Relaxed point defects in Ag2ZnSiSe4 (I-4)

Each is one defect in a periodic cell, named by the atoms that it adds and removes. Nearby atoms may have rearranged, and its site needn't be the most stable one. Unless it was free, the lattice is the bulk crystal's, which may come from another functional.

Si in place of one Ag atom (Ag11Se24Si7Zn6, charge +3), relaxed in r2SCAN:
48
Lattice="-8.9708 2.9903 -5.395 -2.9903 8.9708 5.395 2.9903 8.9708 -5.395" pbc="T T T"
Ag -5.984 9.015 -8.107
Si -3.033 11.797 -8.047
Se -7.556 7.276 -6.82
Se -7.482 13.292 -6.816
Se -4.43 10.637 -6.707
Zn -5.929 6.066 -5.551
Ag -8.943 9.026 -5.409
Ag -8.9 14.962 -5.379
Ag -3.075 8.843 -5.294
Zn -5.99 11.99 -5.34
Zn -0.212 12.141 -5.239
Zn -5.869 17.875 -5.221
Se -7.393 4.21 -4.156
Se 1.437 7.72 -4.183
Se -7.269 10.408 -3.983
Se -1.301 10.378 -4.039
Se -4.711 13.575 -4.002
Se -4.818 7.472 -3.922
Se -7.246 16.367 -3.939
Ag -8.995 6.009 -2.821
Ag -2.96 5.973 -2.724
Si -6.042 8.972 -2.698
Si 0.066 9.131 -2.726
Ag -3.092 11.922 -2.708
Si -5.973 14.935 -2.674
Si -0.165 15.012 -2.745
Ag -8.956 11.947 -2.639
Ag -2.978 17.905 -2.596
Se -1.281 7.707 -1.557
Se -4.663 4.277 -1.49
Se -7.522 7.726 -1.463
Se -4.599 10.18 -1.392
Se -1.395 13.62 -1.443
Se -7.362 13.656 -1.366
Se -10.719 10.386 -1.254
Se -4.579 16.189 -1.328
Se -1.225 1.591 -1.227
Zn -2.923 8.923 -0.14
Zn -3.034 14.774 -0.128
Ag -6.047 6.05 -0.046
Ag -5.891 11.972 0.011
Se -4.299 7.468 1.324
Se -1.639 10.47 1.323
Se -1.761 4.718 1.395
Se -7.635 10.548 1.442
Se -4.183 13.291 1.491
Si -2.807 11.878 2.647
Si -2.982 8.964 5.374

Si in place of one Ag atom (Ag11Se24Si7Zn6, charge +2, atomic moments summing to 0.7 μB), relaxed in r2SCAN:
48
Lattice="-8.9708 2.9903 -5.395 -2.9903 8.9708 5.395 2.9903 8.9708 -5.395" pbc="T T T"
Ag -5.97 8.988 -8.113
Si -3.005 11.851 -8.066
Se -7.558 7.276 -6.809
Se -7.523 13.26 -6.801
Se -4.419 10.665 -6.749
Zn -5.974 6.001 -5.494
Ag -8.948 9.01 -5.39
Zn -5.987 11.973 -5.365
Ag -8.945 14.938 -5.361
Ag -3.042 8.894 -5.34
Zn -0.103 12.046 -5.337
Zn -5.909 17.884 -5.297
Se -7.325 4.262 -4.102
Se 1.35 7.644 -4.091
Se -4.791 7.502 -3.973
Se -7.254 10.399 -3.98
Se -1.284 10.38 -4.024
Se -4.715 13.558 -4.005
Se -7.24 16.351 -3.97
Ag -8.978 5.976 -2.775
Ag -2.979 5.99 -2.716
Si -6.018 8.959 -2.702
Si 0.021 9.07 -2.703
Ag -3.059 11.932 -2.703
Si -5.972 14.937 -2.689
Si -0.082 14.95 -2.727
Ag -8.97 11.947 -2.644
Ag -2.959 17.946 -2.621
Se -4.63 4.267 -1.455
Se -1.344 7.713 -1.476
Se -7.461 7.698 -1.441
Se -4.597 10.193 -1.392
Se -1.4 13.637 -1.423
Se -7.372 13.671 -1.383
Se -4.576 16.214 -1.377
Se -1.366 1.759 -1.321
Se -10.6 10.245 -1.308
Zn -2.96 8.954 -0.071
Zn -2.988 14.896 -0.098
Ag -6.005 6.029 -0.006
Ag -5.931 11.97 0.012
Se -1.74 4.635 1.386
Se -4.257 7.428 1.381
Se -7.663 10.54 1.419
Se -1.707 10.51 1.39
Se -4.205 13.373 1.415
Si -2.908 11.967 2.653
Si -3 8.951 5.329

Si in place of one Zn atom (Ag12Se24Si7Zn5, charge +2), relaxed in r2SCAN:
48
Lattice="-8.9708 2.9903 -5.395 -2.9903 8.9708 5.395 2.9903 8.9708 -5.395" pbc="T T T"
Ag -6.012 8.93 -8.064
Ag -5.974 14.974 -8.055
Se -7.581 7.226 -6.774
Se -4.466 10.739 -6.674
Se -7.5 13.156 -6.701
Zn -6.003 5.975 -5.404
Si -5.987 11.963 -5.401
Ag -8.985 15.006 -5.355
Ag -2.89 8.935 -5.339
Se -7.187 10.461 -4.086
Se -4.787 13.491 -4.1
Se -7.273 4.42 -3.973
Se 1.296 7.513 -4.022
Se -4.701 7.561 -4.018
Se -1.149 10.368 -3.968
Se -7.246 16.384 -4.001
Si -5.99 3.078 -2.674
Ag -2.997 5.943 -2.697
Si 0.008 8.849 -2.719
Si -5.885 8.986 -2.705
Ag -2.952 11.927 -2.731
Ag -9.027 11.985 -2.703
Si -6.08 14.946 -2.681
Se -7.404 7.824 -1.46
Se -4.568 16.15 -1.461
Se -1.402 1.718 -1.422
Se -1.438 7.708 -1.4
Se -10.571 10.241 -1.428
Se -4.571 10.298 -1.397
Se -7.411 13.643 -1.38
Se -1.417 13.669 -1.45
Se -4.584 4.256 -1.337
Ag -6.014 6.049 -0.081
Zn -2.919 2.993 -0.017
Ag -0.029 5.989 -0.036
Zn -9 9.027 -0.02
Zn -3.017 8.99 0.001
Zn -2.992 14.901 -0.022
Ag -6.031 11.912 0.111
Se -1.695 4.565 1.409
Se -4.259 7.373 1.363
Se -1.736 10.562 1.365
Se -4.252 13.36 1.394
Se -7.8 10.535 1.503
Si -2.998 5.973 2.662
Ag -5.961 8.963 2.698
Si -2.992 11.953 2.683
Ag -2.98 8.977 5.376
